Relaxed crystal structures

V2MoS6 (R-3m), relaxed in r2SCAN+rVV10:
{"group": "R-3m", "cell": {"a": 3.235, "c": 53.293}, "sites": [["V", "6c", 0, 0, 0.446], ["Mo", "3a", 0, 0, 0], ["S", "6c", 0, 0, 0.0857], ["S", "6c", 0, 0, 0.1939], ["S", "6c", 0, 0, 0.3623]]}

V2MoS6 (P63/mmc), relaxed in r2SCAN+rVV10:
{"group": "P6_3/mmc", "cell": {"a": 3.213, "c": 35.598}, "sites": [["V", "4e", 0, 0, 0.0816], ["Mo", "2d", "2/3", "1/3", 0.25], ["S", "4f", "1/3", "2/3", 0.0411], ["S", "4f", "2/3", "1/3", 0.1221], ["S", "4f", "1/3", "2/3", 0.2067]]}

V2MoS6 (P63/mcm), relaxed in r2SCAN+rVV10:
{"group": "P6_3/mcm", "cell": {"a": 5.509, "c": 11.93}, "sites": [["Mo", "2a", 0, 0, 0.25], ["V", "4c", "1/3", "2/3", 0.25], ["S", "12k", 0.3382, 0, 0.1249]]}

V2MoS6 (C2/m), relaxed in r2SCAN+rVV10:
{"group": "C2/m", "cell": {"a": 16.75, "b": 3.203, "c": 8.168, "beta": 134.67}, "sites": [["Mo", "2a", 0, 0, 0], ["V", "4i", 0.6468, 0, -0.0089], ["S", "4i", 0.9817, 0, 0.2718], ["S", "4i", 0.6474, 0, 0.2672], ["S", "4i", 0.2941, 0, 0.2133]]}

V2MoS6 (P63/mmc), relaxed in r2SCAN+rVV10:
{"group": "P6_3/mmc", "cell": {"a": 3.174, "c": 36.758}, "sites": [["Mo", "2c", "1/3", "2/3", 0.25], ["V", "4f", "2/3", "1/3", 0.0829], ["S", "4f", "2/3", "1/3", 0.2077], ["S", "4f", "1/3", "2/3", 0.1232], ["S", "4f", "1/3", "2/3", 0.0426]]}

V2MoS6 (P63/mmc), no spin, relaxed in r2SCAN+rVV10:
{"group": "P6_3/mmc", "cell": {"a": 3.163, "c": 36.371}, "sites": [["Mo", "2c", "1/3", "2/3", 0.25], ["V", "4f", "2/3", "1/3", 0.0825], ["S", "4f", "2/3", "1/3", 0.2072], ["S", "4f", "1/3", "2/3", 0.1229], ["S", "4f", "1/3", "2/3", 0.0422]]}

V2MoS6 (P3m1), relaxed in r2SCAN+rVV10:
{"group": "P3m1", "cell": {"a": 3.176, "c": 18.279}, "sites": [["Mo", "1a", 0, 0, 0], ["S", "1c", "2/3", "1/3", 0.085], ["S", "1c", "2/3", "1/3", 0.915], ["V", "1b", "1/3", "2/3", 0.3334], ["S", "1a", 0, 0, 0.2526], ["S", "1a", 0, 0, 0.4145], ["V", "1c", "2/3", "1/3", 0.6647], ["S", "1b", "1/3", "2/3", 0.5839], ["S", "1b", "1/3", "2/3", 0.7458]]}

V2MoS6 (P3m1), relaxed in r2SCAN+rVV10:
{"group": "P3m1", "cell": {"a": 3.209, "c": 17.948}, "sites": [["V", "1a", 0, 0, 0], ["V", "1a", 0, 0, 0.3235], ["Mo", "1b", "1/3", "2/3", 0.6612], ["S", "1a", 0, 0, 0.5752], ["S", "1a", 0, 0, 0.7472], ["S", "1b", "1/3", "2/3", 0.2433], ["S", "1b", "1/3", "2/3", 0.9195], ["S", "1c", "2/3", "1/3", 0.0802], ["S", "1c", "2/3", "1/3", 0.4039]]}
